Relaxed structures: Fm-3m NaBr(100) on Pm-3m CsPbCl3(100)

2 cells of NaBr(100) on 1 of CsPbCl3(100), with [010] along [010]; the film is strained by −4.5% and −4.5% in the plane and +1.7% along its normal. The learned potential PET-MAD placed the film on the substrate, for up to three pairs of terminations. DFT then relaxed up to 6 Å on each side of the interface, with the rest of the substrate held and the rest of the film rigid, and the same atoms of each slab alone.

The interface (14 Br, 12 Cl, 4 Cs, 14 Na and 4 Pb atoms), relaxed in r2SCAN+rVV10:
48
Lattice="5.6251 0 0 0 5.6251 0 0 0 56" pbc="T T F"
Cl 2.775 2.801 7.607
Cs 5.617 5.624 8.152
Pb 2.801 2.815 10.378
Cl 2.793 0.001 10.511
Cl 5.617 2.798 10.516
Cs 0 0 13.303
Cl 2.813 2.813 13.303
Cl 2.813 0 16.116
Cl 0 2.813 16.116
Pb 2.813 2.813 16.116
Cs 0 0 18.928
Cl 2.813 2.813 18.928
Cl 2.813 0 21.741
Cl 0 2.813 21.741
Pb 2.813 2.813 21.741
Cl 2.822 2.796 24.578
Cs 5.605 5.608 24.677
Pb 2.807 2.788 27.335
Cl 5.621 2.78 27.267
Cl 2.804 5.602 27.267
Na 5.616 2.768 30.248
Na 2.801 5.586 30.247
Br 5.614 5.581 30.28
Br 2.803 2.772 30.422
Br 5.613 2.764 33.309
Br 2.8 5.578 33.31
Na 5.612 5.577 33.262
Na 2.8 2.765 33.421
Br 2.799 2.763 36.333
Na 5.612 2.763 36.333
Na 2.799 5.575 36.333
Br 5.612 5.575 36.333
Na 2.799 2.763 39.329
Br 5.612 2.763 39.329
Br 2.799 5.575 39.329
Na 5.612 5.575 39.329
Br 2.799 2.763 42.325
Na 5.612 2.763 42.325
Na 2.799 5.575 42.325
Br 5.612 5.575 42.325
Na 2.809 2.766 45.345
Br 5.621 2.764 45.302
Br 2.808 5.577 45.302
Na 5.622 5.579 45.345
Na 5.619 2.764 48.24
Na 2.807 5.577 48.24
Br 2.807 2.763 48.405
Br 5.62 5.576 48.405

The strained slab of Fm-3m NaBr(100) alone (14 Br and 14 Na atoms), relaxed in r2SCAN+rVV10:
28
Lattice="5.6251 0 0 0 5.6251 0 0 0 32" pbc="T T F"
Br 2.814 2.748 6.926
Br 5.623 5.561 6.925
Na 5.623 2.754 7.096
Na 2.807 5.564 7.105
Br 5.62 2.747 10.024
Na 2.815 2.751 9.968
Br 2.796 5.563 10.028
Na 5.607 5.555 9.967
Br 2.792 2.75 13.003
Na 5.605 2.75 13.003
Na 2.792 5.563 13.003
Br 5.605 5.563 13.003
Na 2.792 2.75 15.999
Br 5.605 2.75 15.999
Br 2.792 5.563 15.999
Na 5.605 5.563 15.999
Br 2.792 2.75 18.995
Na 5.605 2.75 18.995
Na 2.792 5.563 18.995
Br 5.605 5.563 18.995
Na 2.802 2.754 22.015
Br 5.614 2.752 21.972
Br 2.801 5.565 21.972
Na 5.614 5.566 22.015
Na 5.612 2.752 24.91
Na 2.799 5.564 24.91
Br 2.8 2.751 25.075
Br 5.613 5.563 25.075

The interface (14 Br, 12 Cl, 4 Cs, 14 Na and 4 Pb atoms), relaxed in r2SCAN+rVV10:
48
Lattice="5.6251 0 0 0 5.6251 0 0 0 53.76" pbc="T T F"
Pb 2.801 2.806 6.54
Cl 5.622 2.8 6.933
Cl 2.805 5.62 6.933
Cl 2.81 2.803 9.214
Cs 5.623 5.618 9.261
Cl 2.813 0 12.085
Cl 0 2.813 12.085
Pb 2.813 2.813 12.085
Cs 0 0 14.898
Cl 2.813 2.813 14.898
Cl 2.813 0 17.711
Cl 0 2.813 17.711
Pb 2.813 2.813 17.711
Cs 0 0 20.523
Cl 2.813 2.813 20.523
Cl 2.769 0.024 23.305
Cl 5.605 2.85 23.3
Pb 2.795 2.836 23.378
Cs 5.535 0.061 25.728
Cl 2.896 2.799 26.159
Na 2.91 2.816 28.879
Br 2.93 0.003 29.067
Br 0.099 2.813 29.069
Na 0.12 0 29.505
Na 2.921 0.005 32.136
Na 0.102 2.817 32.14
Br 2.915 2.817 32.111
Br 0.107 0.004 32.287
Na 0.106 0.005 35.19
Br 2.918 0.005 35.19
Br 0.106 2.817 35.19
Na 2.918 2.817 35.19
Br 0.106 0.005 38.186
Na 2.918 0.005 38.186
Na 0.106 2.817 38.186
Br 2.918 2.817 38.186
Na 0.106 0.005 41.182
Br 2.918 0.005 41.182
Br 0.106 2.817 41.182
Na 2.918 2.817 41.182
Br 0.115 0.007 44.159
Na 2.928 0.009 44.202
Na 0.115 2.821 44.202
Br 2.927 2.819 44.159
Na 0.113 0.007 47.097
Na 2.925 2.819 47.097
Br 2.926 0.006 47.262
Br 0.114 2.818 47.262
